Relaxed crystal structures

Y4N3 (C2/m), relaxed in r2SCAN:
{"group": "C2/m", "cell": {"a": 11.601, "b": 3.488, "c": 6.046, "beta": 100.57}, "sites": [["Y", "4i", 0.1251, 0, 0.3851], ["Y", "4i", 0.6343, 0, 0.864], ["N", "4i", 0.2475, 0, 0.7508], ["N", "2d", 0, 0.5, 0.5]]}
